Relaxed point defects in AlGa3N4 (I-42m)

Each is one defect in a periodic cell, named by the atoms that it adds and removes. Nearby atoms may have rearranged, and its site needn't be the most stable one. Unless it was free, the lattice is the bulk crystal's, which may come from another functional.

Cu in place of one Ga atom (Al10CuGa29N40, charge -2), loosely relaxed in r2SCAN:
80
Lattice="4.466 0 8.9282 -8.9321 4.466 0 -4.466 -8.9321 0" pbc="T T T"
Ga -6.701 -6.698 -0.001
Al -8.932 -4.465 -0.001
Al -4.467 -4.465 0.001
Ga -11.171 -2.237 0.006
Al 0.002 0 0.01
Ga -6.694 2.228 0.001
N -10.011 -5.551 1.077
N -5.553 -5.54 1.082
N -12.305 -3.377 1.089
N -7.849 -3.371 1.092
N -3.376 -3.378 1.09
N -10.026 -1.087 1.093
N -5.554 -1.089 1.084
N -1.089 -1.092 1.085
N -7.848 1.074 1.075
N -3.395 1.085 1.071
Ga -6.704 -4.476 2.229
Ga -2.238 -4.467 2.24
Ga -8.938 -2.235 2.237
Ga -4.466 -2.231 2.231
Ga -6.698 0.01 2.226
Ga -2.214 0.016 2.247
Ga -4.467 2.23 2.227
Ga -4.484 -6.727 2.255
Ga -11.187 -4.482 2.256
Ga 0.014 -2.21 2.254
N -1.216 1.208 3.31
N -7.719 3.251 3.31
N -7.806 -5.599 3.377
N -3.323 -5.609 3.371
N -10.079 -3.311 3.373
N -5.619 -3.321 3.37
N -1.147 -3.327 3.367
N -3.322 -1.157 3.366
N -7.783 -1.144 3.369
N -5.595 1.127 3.376
Al -2.251 -6.71 4.478
Ga -8.947 -4.463 4.464
Ga -4.475 -4.481 4.463
Ga 0.005 -4.453 4.463
Al -6.701 -2.234 4.463
Al -2.217 -2.224 4.472
Ga -4.451 -0.007 4.462
Cu 0.009 -0.005 4.46
Al -6.706 2.248 4.45
Al -2.224 2.214 4.452
N -1.13 -5.595 5.549
N -3.337 -3.338 5.546
N -3.257 -7.717 5.62
N -5.626 -5.611 5.558
N -7.79 -3.315 5.557
N -5.611 -1.15 5.554
N -1.214 -1.215 5.614
N -7.775 1.143 5.554
N -3.328 1.145 5.559
N -5.609 3.32 5.56
Ga -4.453 -6.719 6.677
Ga -0.011 -6.696 6.699
Ga -6.703 -4.472 6.695
Ga -2.233 -4.466 6.696
Ga -4.458 -2.239 6.692
Ga -0.011 -2.208 6.668
Ga -6.7 0.003 6.691
Ga -2.211 -0.018 6.67
Ga 2.21 0.019 6.676
Ga -4.468 2.233 6.691
N 1.092 -5.55 7.838
N -3.38 -5.536 7.848
N -5.559 -3.378 7.837
N -1.083 -3.388 7.846
N -3.397 -1.093 7.847
N 1.091 -1.092 7.839
N -5.556 1.085 7.837
N -1.096 1.086 7.834
N -3.381 3.377 7.84
N -1.072 -7.844 7.854
Ga -2.232 -2.235 8.916
Ga 2.233 -2.225 8.927
Al -4.47 -0.004 8.927
Al -0.002 0 8.912

Cu in place of one Ga atom (Al10CuGa29N40, atomic moments summing to 1.7 μB), relaxed in r2SCAN:
80
Lattice="4.466 0 8.9282 -8.9321 4.466 0 -4.466 -8.9321 0" pbc="T T T"
Ga -2.227 -2.236 0
Al -4.457 -0.001 0.001
Ga -6.698 2.231 0
N -5.548 -5.527 1.033
N -10.024 -5.549 1.09
N -12.305 -3.37 1.075
N -7.841 -3.381 1.087
N -3.376 -3.379 1.084
N -10.02 -1.091 1.088
N -5.548 -1.088 1.087
N -1.084 -1.087 1.091
N -7.843 1.085 1.088
N -3.366 1.091 1.089
Cu -4.514 -6.689 2.229
Ga -11.178 -4.459 2.237
Ga -6.679 -4.477 2.22
Ga -2.247 -4.481 2.222
Ga -8.931 -2.239 2.231
Ga -4.459 -2.234 2.227
Ga -6.695 -0.004 2.228
Ga -2.212 0.012 2.234
Ga -8.933 2.226 2.23
Ga -4.459 2.235 2.229
N -7.771 -5.618 3.369
N -3.317 -5.621 3.392
N -10.075 -3.328 3.373
N -5.606 -3.323 3.368
N -1.152 -3.332 3.37
N -7.785 -1.15 3.369
N -3.311 -1.145 3.369
N -5.604 1.143 3.367
N -1.126 1.117 3.421
N -7.786 3.311 3.373
Al -6.685 -6.702 4.469
Al -2.236 -6.721 4.468
Ga -8.922 -4.473 4.457
Ga -4.477 -4.474 4.464
Al -6.694 -2.236 4.457
Al -2.231 -2.239 4.462
Ga -8.932 -0.005 4.46
Ga -4.456 0 4.459
Ga 0.009 -0.016 4.48
Al -6.691 2.227 4.457
N -1.149 -5.614 5.549
N -7.783 -3.322 5.549
N -3.324 -3.327 5.549
N -5.605 -1.146 5.546
N -7.782 1.144 5.546
N -5.605 3.316 5.549
N -3.317 -7.798 5.565
N -5.612 -5.612 5.563
N -1.146 -1.16 5.562
N -3.316 1.145 5.558
Ga -4.464 -6.704 6.696
Ga -6.7 -4.465 6.698
Ga -2.233 -4.469 6.694
Ga -8.929 -2.233 6.689
Ga -4.466 -2.235 6.693
Ga 0.007 -2.237 6.692
Ga -6.693 0 6.685
Ga -2.229 -0.006 6.696
Ga 2.239 -0.01 6.696
Ga -4.463 2.233 6.696
N -1.087 -7.847 7.827
N -3.383 -5.553 7.833
N 1.093 -5.549 7.82
N -5.556 -3.378 7.837
N -1.087 -3.371 7.822
N -3.38 -1.092 7.836
N 1.093 -1.092 7.838
N -5.55 1.084 7.834
N -1.085 1.083 7.839
N -3.378 3.383 7.842
Al -0.011 -8.924 8.927
Ga -2.223 -6.697 8.919
Al -4.465 -4.466 8.927
Al 0.007 -4.458 8.904
Ga -6.705 -2.221 8.922
Ga -2.228 -2.236 8.924
Al -4.464 -0.004 8.927

Cu in place of one Ga atom (Al10CuGa29N40, charge +2, atomic moments summing to 1.7 μB), loosely relaxed in r2SCAN:
80
Lattice="4.466 0 8.9282 -8.9321 4.466 0 -4.466 -8.9321 0" pbc="T T T"
Al -8.93 -4.469 0.003
N -10.022 -5.553 1.089
N -5.551 -5.566 1.098
N -12.303 -3.379 1.09
N -7.832 -3.384 1.09
N -3.373 -3.378 1.089
N -10.012 -1.092 1.087
N -5.55 -1.091 1.09
N -1.089 -1.094 1.088
N -7.84 1.086 1.087
N -3.379 1.088 1.089
Cu -4.451 -6.7 2.23
Ga -11.156 -4.477 2.248
Ga -2.225 -4.463 2.208
Ga -8.927 -2.235 2.234
Ga -4.464 -2.231 2.226
Ga -6.699 -0.005 2.228
Ga -2.24 -0.009 2.208
Ga -8.932 2.224 2.224
Ga -4.471 2.23 2.234
Ga -6.706 -4.461 2.251
N -7.787 -5.609 3.37
N -3.321 -5.61 3.368
N -10.071 -3.326 3.369
N -5.604 -3.318 3.371
N -1.147 -3.33 3.369
N -7.785 -1.147 3.37
N -3.311 -1.138 3.37
N -5.607 1.142 3.37
N -1.134 1.149 3.362
N -7.787 3.314 3.368
Al -6.702 -6.671 4.469
Al -2.229 -6.724 4.468
Ga -8.932 -4.467 4.468
Ga -4.485 -4.456 4.471
Al -6.7 -2.229 4.464
Al -2.232 -2.236 4.458
Ga -8.932 -0.006 4.46
Ga -4.463 0.002 4.462
Ga 0.02 -0.013 4.469
Al -6.698 2.223 4.462
N -1.151 -5.613 5.547
N -1.142 -1.144 5.548
N -3.304 1.148 5.546
N -3.321 -7.792 5.557
N -5.602 -5.606 5.562
N -7.783 -3.323 5.554
N -3.318 -3.328 5.552
N -5.602 -1.144 5.553
N -7.787 1.14 5.551
N -5.607 3.317 5.552
Ga -4.464 -6.702 6.699
Ga -6.702 -4.46 6.7
Ga -2.232 -4.471 6.695
Ga -8.934 -2.237 6.688
Ga -4.467 -2.231 6.694
Ga 0.001 -2.242 6.691
Ga -6.696 0 6.688
Ga -2.228 0 6.693
Ga 2.229 -0.013 6.693
Ga -4.466 2.232 6.692
N -1.09 -7.847 7.828
N -3.367 -5.556 7.843
N 1.092 -5.559 7.828
N -5.551 -3.38 7.84
N -1.085 -3.387 7.838
N -3.368 -1.093 7.829
N 1.089 -1.093 7.834
N -5.546 1.085 7.829
N -1.084 1.09 7.834
N -3.371 3.383 7.838
Ga -2.24 -6.724 8.921
Al 0.02 -4.466 8.918
Ga -6.691 -2.216 8.918
Ga -2.228 -2.235 8.925
Ga 2.234 -2.24 8.917
Al -4.457 -0.003 8.921
Al -0.006 -0.006 8.923
Al 4.442 -0.008 8.918
Ga -2.233 2.229 8.927

Cu in place of one Ga atom (Al10CuGa29N40, charge +4), loosely relaxed in r2SCAN:
80
Lattice="4.466 0 8.9282 -8.9321 4.466 0 -4.466 -8.9321 0" pbc="T T T"
Ga -6.703 -6.692 0.015
Al -4.45 -4.481 0.01
Al -13.355 -4.442 0.032
Al -8.902 -4.418 0.011
Ga -6.676 -2.221 0.019
Al -8.937 0.001 0.024
Al -4.461 0.013 0.032
Ga -2.178 -2.261 0.069
Ga -6.726 2.281 0.073
N -9.972 -5.539 1.064
N -5.568 -5.524 1.064
N -7.811 -3.361 1.087
N -3.379 -3.366 1.093
N -12.281 -3.345 1.096
N -10.01 -1.079 1.106
N -5.542 -1.077 1.09
N -1.063 -1.068 1.099
N -7.829 1.079 1.086
N -3.384 1.11 1.073
Ga -4.453 -6.626 2.168
Ga -6.694 -4.454 2.24
Ga -11.082 -4.436 2.175
Ga -2.216 -4.429 2.191
Ga -8.86 -2.202 2.199
Ga -4.477 -2.224 2.228
Ga -6.667 0.018 2.239
Ga -2.255 0.018 2.194
Ga -8.906 2.224 2.21
Ga -4.447 2.25 2.238
N -1.217 1.281 3.257
N -7.647 3.257 3.265
N -7.794 -5.582 3.379
N -3.326 -5.58 3.365
N -10.045 -3.308 3.36
N -5.598 -3.314 3.373
N -1.111 -3.312 3.378
N -7.765 -1.123 3.377
N -3.299 -1.124 3.368
N -5.575 1.15 3.376
Cu 0.101 0.108 3.79
Al -1.987 -6.45 4.219
Al -2.326 -2.327 4.359
Al -6.711 -6.664 4.451
Ga -8.899 -4.432 4.462
Ga -4.475 -4.445 4.463
Al -6.676 -2.218 4.459
Ga -8.864 0.037 4.462
Ga -4.458 0.001 4.458
Al -6.649 2.234 4.454
N -0.326 -0.33 5.423
N -5.607 -5.601 5.549
N -5.585 -1.138 5.55
N -1.124 -5.592 5.563
N -7.777 -3.295 5.55
N -3.314 -3.316 5.557
N -1.176 -1.191 5.623
N -7.749 1.168 5.563
N -3.303 1.156 5.551
N -5.601 3.353 5.55
Ga -2.232 -4.456 6.677
Ga -6.721 -4.406 6.708
Ga -8.898 -2.217 6.692
Ga -4.47 -2.233 6.687
Ga -6.647 -0.023 6.702
Ga -4.441 2.24 6.709
Ga -4.691 -6.483 6.905
Ga 0.175 -2.417 6.884
Ga 2.445 -0.203 6.912
Ga -2.417 0.158 6.882
N -1.077 -7.818 7.838
N -3.357 -5.549 7.82
N 1.104 -5.54 7.834
N -5.535 -3.37 7.835
N -1.096 -3.394 7.848
N -5.533 1.1 7.842
N -3.368 3.398 7.841
N -3.388 -1.106 7.858
N 1.105 -1.091 7.877
N -1.096 1.099 7.866
Ga -6.674 -2.215 8.919

Cu in place of one Ga atom (Al10CuGa29N40, charge -1, atomic moments summing to 0.9 μB), relaxed in r2SCAN:
80
Lattice="4.466 0 8.9282 -8.9321 4.466 0 -4.466 -8.9321 0" pbc="T T T"
Al -4.466 -4.466 -0.001
Ga -11.172 -2.24 0.012
Ga -2.233 -2.219 0
Al -8.932 0.001 -0.001
Al -0.002 -0.001 0.011
N -3.382 -7.847 1.105
N -10.02 -5.555 1.086
N -5.555 -5.548 1.087
N -7.846 -3.376 1.084
N -3.379 -3.373 1.085
N -10.021 -1.087 1.089
N -5.555 -1.086 1.08
N -1.089 -1.085 1.102
N -7.844 1.086 1.087
N -3.385 1.084 1.081
Ga -6.705 -4.471 2.228
Ga -2.235 -4.464 2.228
Ga -8.931 -2.235 2.23
Ga -4.47 -2.231 2.226
Ga -6.695 0.004 2.227
Ga -4.467 2.228 2.23
Ga -4.485 -6.713 2.26
Ga -11.177 -4.478 2.258
Ga 0.012 -2.218 2.259
Ga -2.226 0.014 2.258
N -7.807 -5.597 3.372
N -3.321 -5.602 3.368
N -10.074 -3.31 3.369
N -5.619 -3.32 3.368
N -1.147 -3.329 3.368
N -3.326 -1.159 3.369
N -7.781 -1.146 3.368
N -5.595 1.127 3.375
N -1.202 1.196 3.365
N -7.733 3.27 3.372
Al -2.227 -6.686 4.459
Ga -8.943 -4.46 4.465
Ga -4.478 -4.474 4.46
Al -6.7 -2.234 4.464
Al -2.239 -2.247 4.463
Ga -8.923 0.009 4.461
Ga -4.457 -0.011 4.466
Cu 0.007 -0.002 4.462
Al -6.684 2.224 4.467
Al -2.248 2.237 4.46
N -3.27 -7.735 5.555
N -5.628 -5.606 5.555
N -1.13 -5.595 5.552
N -7.79 -3.316 5.557
N -3.34 -3.339 5.552
N -5.613 -1.151 5.559
N -1.194 -1.203 5.559
N -7.773 1.138 5.557
N -3.331 1.147 5.559
N -5.605 3.319 5.56
Ga -4.459 -6.711 6.663
Ga -0.005 -6.696 6.698
Ga -6.704 -4.466 6.699
Ga -2.235 -4.468 6.695
Ga -4.465 -2.24 6.698
Ga -0.008 -2.222 6.666
Ga -6.698 -0.003 6.701
Ga -2.22 -0.016 6.663
Ga 2.22 0.014 6.669
Ga -4.467 2.234 6.699
N -1.083 -7.847 7.843
N -3.384 -5.555 7.836
N 1.09 -5.557 7.843
N -5.56 -3.38 7.843
N -1.085 -3.384 7.837
N -3.384 -1.087 7.837
N 1.088 -1.086 7.825
N -5.556 1.089 7.842
N -1.089 1.084 7.82
N -3.381 3.378 7.844
Ga -2.235 -6.701 8.927
Al -4.469 -4.47 8.926
Ga -2.231 -2.234 8.917
Al 0.001 0 8.913
Ga -2.228 2.227 8.923

Cu in place of one Ga atom (Al10CuGa29N40, charge +1, atomic moments summing to 2.5 μB), relaxed in r2SCAN:
80
Lattice="4.466 0 8.9282 -8.9321 4.466 0 -4.466 -8.9321 0" pbc="T T T"
Al -8.928 -4.469 0.003
N -10.023 -5.552 1.088
N -5.556 -5.559 1.091
N -12.303 -3.384 1.083
N -7.835 -3.383 1.087
N -3.375 -3.378 1.089
N -10.014 -1.093 1.086
N -5.551 -1.089 1.087
N -1.088 -1.092 1.089
N -7.843 1.085 1.087
N -3.379 1.088 1.089
Cu -4.453 -6.702 2.228
Ga -11.156 -4.476 2.246
Ga -6.703 -4.461 2.248
Ga -2.225 -4.463 2.21
Ga -8.925 -2.237 2.234
Ga -4.463 -2.23 2.226
Ga -6.697 -0.004 2.228
Ga -2.238 -0.008 2.211
Ga -8.931 2.223 2.225
Ga -4.47 2.23 2.234
N -7.787 -5.611 3.37
N -3.319 -5.609 3.374
N -10.074 -3.325 3.37
N -5.606 -3.318 3.37
N -1.149 -3.33 3.371
N -7.785 -1.148 3.37
N -3.312 -1.141 3.371
N -5.61 1.142 3.37
N -1.14 1.146 3.368
N -7.788 3.313 3.369
Al -6.7 -6.674 4.468
Al -2.226 -6.723 4.469
Ga -8.931 -4.468 4.466
Ga -4.482 -4.458 4.469
Al -6.698 -2.23 4.462
Al -2.23 -2.236 4.46
Ga -8.929 -0.005 4.461
Ga -4.463 0.002 4.461
Ga 0.02 -0.013 4.469
Al -6.695 2.224 4.462
N -1.151 -5.611 5.548
N -1.144 -1.145 5.548
N -3.307 1.147 5.546
N -3.322 -7.791 5.556
N -5.603 -5.608 5.56
N -7.784 -3.321 5.551
N -3.319 -3.327 5.551
N -5.605 -1.146 5.55
N -7.787 1.143 5.551
N -5.61 3.317 5.551
Ga -4.462 -6.703 6.7
Ga -6.701 -4.463 6.697
Ga -2.23 -4.47 6.696
Ga -8.931 -2.236 6.688
Ga -4.466 -2.231 6.694
Ga 0.003 -2.24 6.693
Ga -6.694 -0.001 6.687
Ga -2.228 -0.001 6.694
Ga 2.232 -0.012 6.694
Ga -4.464 2.233 6.693
N -1.089 -7.847 7.83
N -3.371 -5.555 7.843
N 1.09 -5.557 7.829
N -5.553 -3.383 7.839
N -1.086 -3.386 7.839
N -3.373 -1.093 7.83
N 1.088 -1.092 7.836
N -5.549 1.084 7.83
N -1.084 1.087 7.835
N -3.374 3.381 7.839
Ga -2.238 -6.721 8.92
Al 0.021 -4.464 8.919
Ga -6.69 -2.218 8.917
Ga -2.227 -2.233 8.925
Ga 2.236 -2.238 8.92
Al -4.458 -0.002 8.921
Al -0.001 -0.004 8.924
Al 4.447 -0.008 8.918
Ga -2.231 2.228 8.927

Cu in place of one Ga atom (Al10CuGa29N40, charge +3, atomic moments summing to 0.8 μB), loosely relaxed in r2SCAN:
80
Lattice="4.466 0 8.9282 -8.9321 4.466 0 -4.466 -8.9321 0" pbc="T T T"
Ga -6.703 -6.702 0.001
Al -8.937 -4.461 0.001
Ga -2.239 -2.244 0
Al -8.935 0.002 -0.001
Al -4.468 -0.002 0.008
Ga -6.706 2.242 0.008
N -3.379 -7.842 1.085
N -10.024 -5.556 1.098
N -5.557 -5.564 1.093
N -7.836 -3.378 1.084
N -3.38 -3.38 1.086
N -10.017 -1.092 1.085
N -5.557 -1.088 1.089
N -1.091 -1.093 1.087
N -7.841 1.097 1.095
N -3.372 1.093 1.099
Ga -4.453 -6.695 2.228
Ga -6.7 -4.467 2.234
Ga -2.238 -4.47 2.223
Ga -11.166 -4.446 2.227
Ga -8.928 -2.234 2.23
Ga -4.476 -2.236 2.228
Ga -0.023 -2.239 2.23
Ga -6.702 -0.003 2.236
Ga -2.243 -0.023 2.225
Ga -4.469 2.233 2.243
N -7.776 -5.619 3.371
N -3.322 -5.609 3.365
N -10.071 -3.326 3.366
N -5.606 -3.323 3.369
N -1.144 -3.329 3.364
N -7.788 -1.146 3.369
N -3.329 -1.14 3.365
N -1.136 1.131 3.379
N -5.62 1.151 3.37
N -7.795 3.327 3.372
Al -2.234 -6.697 4.441
Al -2.241 -2.236 4.435
Ga -8.931 -4.467 4.468
Ga -4.465 -4.462 4.461
Al -6.7 -2.235 4.462
Ga -8.935 -0.009 4.461
Ga -4.473 0 4.468
Cu 0.011 -0.002 4.461
Al -6.698 2.225 4.49
Al -2.239 2.24 4.493
N -1.132 -1.129 5.541
N -3.333 -7.799 5.55
N -5.605 -5.601 5.557
N -1.153 -5.619 5.552
N -7.788 -3.322 5.551
N -3.309 -3.312 5.551
N -5.608 -1.144 5.552
N -7.792 1.135 5.555
N -3.326 1.144 5.556
N -5.607 3.323 5.557
Ga -4.491 -6.69 6.704
Ga -0.006 -6.702 6.694
Ga -6.704 -4.455 6.702
Ga -2.237 -4.468 6.693
Ga -4.464 -2.232 6.694
Ga 0.017 -2.245 6.701
Ga -6.7 -0.009 6.7
Ga -2.241 0.026 6.707
Ga 2.232 -0.025 6.707
Ga -4.469 2.234 6.706
N -1.098 -7.844 7.828
N -3.378 -5.562 7.83
N 1.086 -5.558 7.832
N -5.549 -3.373 7.832
N -1.089 -3.375 7.824
N -3.365 -1.085 7.827
N 1.085 -1.091 7.837
N -5.556 1.087 7.833
N -1.085 1.092 7.84
N -3.374 3.38 7.834
Al -0.007 -4.471 8.924
Ga -6.698 -2.23 8.922
Ga -2.23 -2.233 8.926
Al 4.46 -0.003 8.925
